Relaxed surfaces of InSc3Os4 (Im-3m)

Miller indices refer to the conventional cell with roughly a = 6.4 Å. A slab's termination, or an adsorbate's site, needn't be the most stable one. Unless it was free, the lattice is the bulk crystal's, which may come from another functional.

A (411) slab (7 In, 28 Os and 21 Sc atoms, net moment 0.8 μB), relaxed in r2SCAN with the first 24 atoms held:
56
Lattice="9.0717 0 0 -4.5358 9.622 0 0 0 24.7277" pbc="T T F"
Sc 2.268 0 10.474
Sc 6.804 0 10.474
Os 0 4.811 10.474
Os 4.536 4.811 10.474
Sc 0 2.138 11.23
In 4.536 2.138 11.23
Os -2.268 6.949 11.23
Os 2.268 6.949 11.23
Sc 2.268 4.276 11.986
Sc 6.804 4.276 11.986
Os 0 9.087 11.986
Os 4.536 9.087 11.986
Os 2.268 1.604 12.742
Os 6.804 1.604 12.742
In 0 6.415 12.742
Sc 4.536 6.415 12.742
Os 0 3.742 13.498
Os 4.536 3.742 13.498
Sc -2.268 8.553 13.498
Sc 2.268 8.553 13.498
In 0 1.069 14.254
Sc 4.536 1.069 14.254
Os -2.268 5.88 14.254
Os 2.268 5.88 14.254
Os 4.536 8.348 7.2
Os 0 8.473 7.205
Sc 2.192 1.027 7.404
Sc 6.879 1.027 7.404
Os -2.259 8.151 8.093
Os 2.259 8.151 8.093
In 0 3.231 8.214
Sc 4.536 3.198 8.407
Os 0 0.498 8.845
Os 4.536 0.534 8.855
Sc -2.241 5.402 9
Sc 2.241 5.402 9
Os 2.255 2.675 9.612
Os 6.817 2.675 9.612
Sc 0 7.444 9.83
In 4.536 7.4 9.783
Sc 2.297 3.271 14.953
Sc 6.774 3.271 14.953
Os 0 8.021 15.109
Os 4.536 7.987 15.129
Sc 0 5.302 15.612
In 4.536 5.29 15.822
Os 2.267 0.524 15.872
Os 6.805 0.524 15.872
Sc -2.273 7.441 16.443
Sc 2.273 7.441 16.443
Os 0 2.588 16.642
Os 4.536 2.599 16.657
Sc 0 0.097 17.249
In 0 9.544 17.428
Os 2.249 2.248 17.517
Os 6.822 2.248 17.517

A (110) slab (6 In, 24 Os and 18 Sc atoms, net moment 0.5 μB), relaxed in r2SCAN with the first 16 atoms held:
48
Lattice="6.4147 0 0 0 9.0717 0 0 0 26.2396" pbc="T T F"
Sc 0 0 11.986
In 3.207 0 11.986
Os 1.604 2.268 11.986
Os 4.811 2.268 11.986
In 0 4.536 11.986
Sc 3.207 4.536 11.986
Os 1.604 6.804 11.986
Os 4.811 6.804 11.986
Os 1.604 0 14.254
Os 4.811 0 14.254
Sc 0 2.268 14.254
Sc 3.207 2.268 14.254
Os 1.604 4.536 14.254
Os 4.811 4.536 14.254
Sc 0 6.804 14.254
Sc 3.207 6.804 14.254
In 0 7.853 6.849
In 3.207 3.316 6.85
Sc 0 3.945 7.149
Sc 3.207 8.474 7.149
Os 1.241 1.327 7.49
Os 5.173 1.327 7.49
Os 1.967 5.863 7.487
Os 4.448 5.863 7.487
Os 1.409 0.137 9.584
Os 5.005 0.137 9.584
Os 1.798 4.675 9.587
Os 4.617 4.675 9.587
Sc 3.207 2.193 9.754
Sc 0 2.495 9.846
Sc 0 6.727 9.757
Sc 3.207 7.028 9.848
Sc 0 4.562 16.328
Sc 3.207 8.952 16.303
In 0 0.079 16.491
In 3.207 4.565 16.486
Os 1.58 6.813 16.712
Os 4.834 6.813 16.712
Os 1.748 2.237 17.175
Os 4.666 2.237 17.175
Os 2.02 0.186 18.597
Os 4.394 0.186 18.597
Os 1.203 4.405 18.602
Os 5.212 4.405 18.602
Sc 3.207 6.447 18.885
Sc 0 7.166 18.889
Sc 0 1.888 19.348
Sc 3.207 2.84 19.475

A (310) slab (6 In, 24 Os and 18 Sc atoms, net moment 1.2 μB), relaxed in r2SCAN with the first 16 atoms held:
48
Lattice="6.4147 0 0 -3.2073 10.1425 0 0 0 26.0567" pbc="T T F"
Os 1.604 0 11.507
Os 4.811 0 11.507
Sc 0 5.071 11.507
Sc 3.207 5.071 11.507
Os 1.604 3.043 12.521
Os 4.811 3.043 12.521
Sc 0 8.114 12.521
In 3.207 8.114 12.521
Sc 0 1.014 13.535
Sc 3.207 1.014 13.535
Os -1.604 6.085 13.535
Os 1.604 6.085 13.535
In 0 4.057 14.55
Sc 3.207 4.057 14.55
Os -1.604 9.128 14.55
Os 1.604 9.128 14.55
Sc 0 3.27 7.479
Os -2.001 8.661 7.54
Os 2.001 8.661 7.54
Sc 3.207 2.682 7.649
In 0 6.327 8.174
Os 1.236 0.824 8.369
Os 5.179 0.824 8.369
Sc 3.207 6.104 8.403
Os 1.596 4.091 9.321
Os 4.819 4.091 9.321
Sc 0 9.139 9.506
Sc 3.207 8.985 9.819
In 3.207 2.019 10.445
Os -1.563 7.025 10.433
Os 1.563 7.025 10.433
Sc 0 2.09 10.528
Sc 3.207 7.047 15.475
Os 1.637 2.079 15.633
Os 4.778 2.079 15.633
Sc 0 7.123 15.578
Sc 0 0.101 16.294
In 0 10.106 16.592
Os -1.573 5.097 16.701
Os 1.573 5.097 16.701
Sc 0 3.073 17.542
Sc 3.207 2.964 17.623
Os -1.926 8.287 17.672
Os 1.926 8.287 17.672
Sc 0 6.444 18.53
Os 1.176 0.399 18.578
Os 5.239 0.399 18.578
In 3.207 6.01 18.64
